Relaxed structures: Im-3m Mo(110) on Pa-3 SrN2O6(110)

12 cells of Mo(110) on 1 of SrN2O6(110), with [1-12] along [001]; the film is strained by −0.4% and −0.4% in the plane and +0.3% along its normal. The learned potential PET-MAD placed the film on the substrate, for up to three pairs of terminations. DFT then relaxed up to 6 Å on each side of the interface, with the rest of the substrate held and the rest of the film rigid, and the same atoms of each slab alone.

The interface (Mo72N28O84Sr14), relaxed in r2SCAN+rVV10:
198
Lattice="7.684 0 0 0 10.8668 0 0 0 46.08" pbc="T T F"
O 1.014 3.648 6.746
O 0.9 1.478 6.761
N 0.66 2.595 7.257
O 5.483 4.464 7.621
O 2.029 6.679 7.594
O 7.678 2.624 8.356
O 7.231 8.346 8.352
O 4.092 3.133 8.637
N 5.054 3.917 8.646
N 2.544 7.091 8.644
Sr 0.042 5.324 8.661
O 3.641 7.663 8.666
Sr 0 0.117 8.775
N 6.407 8.258 9.296
O 5.847 9.307 9.733
O 5.633 4.154 9.761
O 1.929 6.908 9.752
O 6.136 7.158 9.809
O 2.085 9.839 9.827
O 2.186 1.137 9.902
N 2.64 0.019 10.245
O 5.924 1.325 10.259
O 1.716 4.021 10.296
O 3.62 10.813 10.997
Sr 3.85 2.792 11.278
O 0.171 5.118 11.345
Sr 3.814 8.134 11.264
O 7.465 0.32 11.4
N 6.424 1.024 11.363
N 1.194 4.406 11.37
O 4.017 5.526 11.606
N 5.035 5.48 12.333
O 5.897 1.418 12.415
O 1.699 4.075 12.462
O 5.477 4.377 12.724
O 5.612 6.539 12.665
O 1.758 7.095 12.69
O 1.64 9.26 12.665
O 2.098 1.304 13
N 1.195 8.15 13.04
O 5.518 9.514 12.952
O 0.168 8.102 13.767
O 3.674 2.418 14.018
Sr 0 0 14.066
N 2.646 1.691 14.066
Sr 0 5.433 14.066
O 4.011 8.449 14.114
N 5.037 9.176 14.066
O 7.516 2.765 14.364
N 6.488 2.717 15.092
O 5.586 9.563 15.132
O 2.166 1.352 15.18
O 6.008 1.603 15.43
O 2.098 4.368 15.37
O 2.166 6.548 15.418
O 5.94 3.783 15.479
O 6.008 6.798 15.668
O 1.744 9.454 15.717
N 2.646 5.433 15.756
O 3.674 5.385 16.484
O 0.168 10.568 16.734
Sr 3.842 2.717 16.783
O 7.516 5.732 16.831
N 6.488 6.46 16.783
Sr 3.842 8.15 16.783
N 1.195 9.841 16.783
O 4.011 0.048 17.081
N 5.037 0 17.809
O 5.94 6.846 17.848
O 1.676 9.502 17.897
O 1.744 1.651 18.087
O 1.676 3.831 18.135
O 5.518 9.753 18.147
O 5.586 1.066 18.195
O 5.518 4.081 18.385
O 2.098 6.737 18.433
N 1.195 2.717 18.473
O 0.168 2.668 19.201
Sr 0 0 19.499
O 4.011 3.015 19.548
N 5.037 3.743 19.499
Sr 0 5.433 19.499
N 2.646 7.124 19.499
O 3.674 7.852 19.451
O 7.516 8.198 19.798
N 6.488 8.15 20.525
O 5.586 4.129 20.565
O 2.178 6.777 20.61
O 5.991 7.044 20.812
O 2.151 0.986 20.911
O 5.969 9.207 20.963
O 2.06 9.688 21.019
O 1.749 3.941 21.125
O 6.095 1.31 21.236
N 2.603 10.763 21.343
O 0.27 5.187 22.092
O 3.606 10.753 22.101
Sr 3.838 2.611 22.188
N 1.191 4.34 22.166
N 6.513 0.896 22.344
O 7.532 0.176 22.402
Sr 3.839 8.057 22.414
O 3.916 5.331 22.495
N 5.024 5.288 23.082
O 1.539 3.891 23.284
O 5.577 4.2 23.332
O 5.903 1.212 23.398
O 5.578 6.365 23.415
O 1.813 7.114 23.808
O 1.814 9.285 23.923
N 1.242 8.197 24.124
O 1.956 1.313 24.502
O 3.802 2.483 24.709
Sr 7.581 5.47 24.698
O 0.106 8.159 24.663
O 4.756 8.243 24.962
Sr 7.507 10.82 25.132
N 2.866 1.83 25.193
O 6.188 3.928 26.04
N 4.63 7.845 26.114
O 2.872 1.629 26.473
N 5.612 4.952 26.844
O 7.542 1.766 26.852
O 0.689 5.708 26.927
O 2.984 9.553 26.925
O 5.775 10.308 26.895
Mo 4.05 7.856 27.847
Mo 6.533 3.284 27.887
Mo 4.046 5.104 28.149
Mo 6.641 6.148 28.146
Mo 6.607 8.843 28.131
Mo 1.443 1.609 28.182
Mo 3.996 2.467 28.216
Mo 1.494 4.32 28.228
Mo 1.522 9.629 28.216
Mo 4.065 10.711 28.161
Mo 6.645 0.62 28.303
Mo 1.474 7.021 28.255
Mo 5.316 4.314 30.33
Mo 0.179 5.177 30.33
Mo 5.288 7.019 30.339
Mo 5.294 9.688 30.33
Mo 2.757 0.674 30.402
Mo 5.345 1.606 30.363
Mo 0.198 2.489 30.393
Mo 2.77 3.375 30.383
Mo 2.756 6.118 30.372
Mo 0.183 7.908 30.378
Mo 2.753 8.856 30.387
Mo 0.2 10.624 30.392
Mo 6.607 0.662 32.594
Mo 1.488 1.579 32.609
Mo 4.05 2.498 32.606
Mo 6.609 3.39 32.6
Mo 1.488 4.293 32.614
Mo 4.05 5.197 32.601
Mo 6.598 6.107 32.596
Mo 1.485 7.007 32.587
Mo 4.059 7.908 32.602
Mo 6.603 8.821 32.609
Mo 1.484 9.71 32.625
Mo 4.045 10.644 32.599
Mo 2.762 0.674 34.832
Mo 5.324 1.58 34.832
Mo 0.201 2.485 34.832
Mo 2.762 3.391 34.832
Mo 5.324 4.296 34.832
Mo 0.201 5.202 34.832
Mo 2.762 6.107 34.832
Mo 5.324 7.013 34.832
Mo 0.201 7.919 34.832
Mo 2.762 8.824 34.832
Mo 5.324 9.73 34.832
Mo 0.201 10.635 34.832
Mo 6.606 0.673 37.062
Mo 1.483 1.579 37.062
Mo 4.044 2.484 37.062
Mo 6.606 3.39 37.062
Mo 1.483 4.295 37.062
Mo 4.044 5.201 37.062
Mo 6.606 6.106 37.062
Mo 1.483 7.012 37.062
Mo 4.044 7.918 37.062
Mo 6.606 8.823 37.062
Mo 1.483 9.729 37.062
Mo 4.044 10.634 37.062
Mo 2.764 0.675 39.194
Mo 5.325 1.58 39.194
Mo 0.202 2.486 39.194
Mo 2.764 3.391 39.194
Mo 5.325 4.297 39.194
Mo 0.202 5.202 39.194
Mo 2.764 6.108 39.194
Mo 5.325 7.014 39.194
Mo 0.202 7.919 39.194
Mo 2.764 8.825 39.194
Mo 5.325 9.73 39.194
Mo 0.202 10.636 39.194

The strained slab of Im-3m Mo(110) alone (Mo72), relaxed in r2SCAN+rVV10:
72
Lattice="7.684 0 0 0 10.8668 0 0 0 24" pbc="T T F"
Mo 6.579 0.538 6.503
Mo 1.456 1.444 6.503
Mo 4.018 2.349 6.503
Mo 6.579 3.255 6.503
Mo 1.456 4.16 6.503
Mo 4.018 5.066 6.503
Mo 6.579 5.972 6.503
Mo 1.456 6.877 6.503
Mo 4.018 7.783 6.503
Mo 6.579 8.688 6.503
Mo 1.456 9.594 6.503
Mo 4.018 10.499 6.503
Mo 2.736 0.538 8.633
Mo 5.298 1.444 8.633
Mo 0.175 2.349 8.633
Mo 2.736 3.255 8.633
Mo 5.298 4.16 8.633
Mo 0.175 5.066 8.633
Mo 2.736 5.972 8.633
Mo 5.298 6.877 8.633
Mo 0.175 7.783 8.633
Mo 2.736 8.688 8.633
Mo 5.298 9.594 8.633
Mo 0.175 10.499 8.633
Mo 6.578 0.539 10.874
Mo 1.455 1.444 10.874
Mo 4.017 2.35 10.874
Mo 6.578 3.255 10.874
Mo 1.455 4.161 10.874
Mo 4.017 5.066 10.874
Mo 6.578 5.972 10.874
Mo 1.455 6.878 10.874
Mo 4.017 7.783 10.874
Mo 6.578 8.689 10.874
Mo 1.455 9.594 10.874
Mo 4.017 10.5 10.874
Mo 2.735 0.538 13.109
Mo 5.296 1.444 13.109
Mo 0.174 2.349 13.109
Mo 2.735 3.255 13.109
Mo 5.296 4.161 13.109
Mo 0.174 5.066 13.109
Mo 2.735 5.972 13.109
Mo 5.296 6.877 13.109
Mo 0.174 7.783 13.109
Mo 2.735 8.688 13.109
Mo 5.296 9.594 13.109
Mo 0.174 10.5 13.109
Mo 6.578 0.537 15.339
Mo 1.456 1.443 15.339
Mo 4.017 2.348 15.339
Mo 6.578 3.254 15.339
Mo 1.456 4.16 15.339
Mo 4.017 5.065 15.339
Mo 6.578 5.971 15.339
Mo 1.456 6.876 15.339
Mo 4.017 7.782 15.339
Mo 6.578 8.687 15.339
Mo 1.456 9.593 15.339
Mo 4.017 10.499 15.339
Mo 2.736 0.539 17.472
Mo 5.297 1.445 17.472
Mo 0.175 2.35 17.472
Mo 2.736 3.256 17.472
Mo 5.297 4.161 17.472
Mo 0.175 5.067 17.472
Mo 2.736 5.972 17.472
Mo 5.297 6.878 17.472
Mo 0.175 7.784 17.472
Mo 2.736 8.689 17.472
Mo 5.297 9.595 17.472
Mo 0.175 10.5 17.472
